Cubic CsVP2 from first principles

CsVP2 was modelled from RbVN2 (Fd-3m; itself a constructed crystal) by replacing Rb by Cs, then replacing N by P.

Method
Structure relaxed by r2SCAN in a DFT program. Relaxed separately: the hybrid HSE06, PBEsol and the machine-learned potential PET-OMAD-S.

Computing times, on virtual CPUs of a shared AMD EPYC server
Method | k-points | One run
r2SCAN | 8×8×8 | 49 s on 1 CPU
PBEsol | 8×8×8 | 34 s on 1 CPU
r2SCAN+D3(BJ)-ATM+SOC | 8×8×8 | 2.1 min on 1 CPU
HSE06 | 8×8×8 | 31 s on 16 CPUs
PET-OMAD-S | n/a | under 1 s on 1 CPU
PBEsol+DMFT (w2dynamics) | 6×6×6 | not given
One run is the wall time to compute the 8-atom cell from scratch, at fixed geometry with those k-points, plus any analysis of its bands, orbitals and charges, which differs between methods. DMFT's k-points and times are for primitive cells, which can have fewer atoms, and one run covers its bands and all the iterations of its loop.

A machine-learned potential finds that this structure, once disturbed, distorts and gains at least 8 meV per atom. The formation energy's elemental references include orthorhombic P. HSE06 tends to make a metal's bands too wide and its moments too large, so a GGA is often nearer to measurement. The density of states is a broadened average over interpolated bands, and can be 20% or more from the value at the Fermi level itself.

Properties
Formation energy (eV/atom): r2SCAN gives −0.482, HSE06 gives −0.388, PBEsol gives −0.316, PET-OMAD-S gives −0.259
Volume per atom (Å³): r2SCAN gives 32.38, HSE06 gives 31.94, PBEsol gives 31.85, PET-OMAD-S gives 32.04
Bulk modulus (GPa): HSE06 gives 50, PBEsol gives 48, PET-OMAD-S gives 45
Density of states at E_F (states/eV per atom): r2SCAN gives 0.43, HSE06 gives 0.35, PBEsol gives 0.48
Shear modulus (GPa): HSE06 gives 5, PBEsol gives 3, PET-OMAD-S gives 4
Highest phonon at Γ (cm⁻¹): r2SCAN gives 520, HSE06 gives 531, PBEsol gives 519, PET-OMAD-S gives 500

It has no band gap in r2SCAN, and the states at the Fermi level are mainly V d. It has none in HSE06 either. Dynamical mean-field theory (PBEsol+DMFT in w2dynamics; U = 4.9 eV and J = 0.64 eV on V d; a static U of 2 eV on P p) describes the paramagnet at 600 K. Such results depend on U and J, and some true Mott insulators stay metals. The paramagnet is a Fermi liquid. It has a mass enhancement of 1.2 and no large unscreened d moment.

Stability
At 0 K, r2SCAN finds no imaginary vibration at the zone centre.

Structure
The crystal is cubic, Fd-3m (No. 227, origin choice 1), with a = 10.120 Å. Its sites are P 16d (0.1250, 0.1250, 0.6250); V 8b (0, 0, 1/2); Cs 8a (0, 0, 0).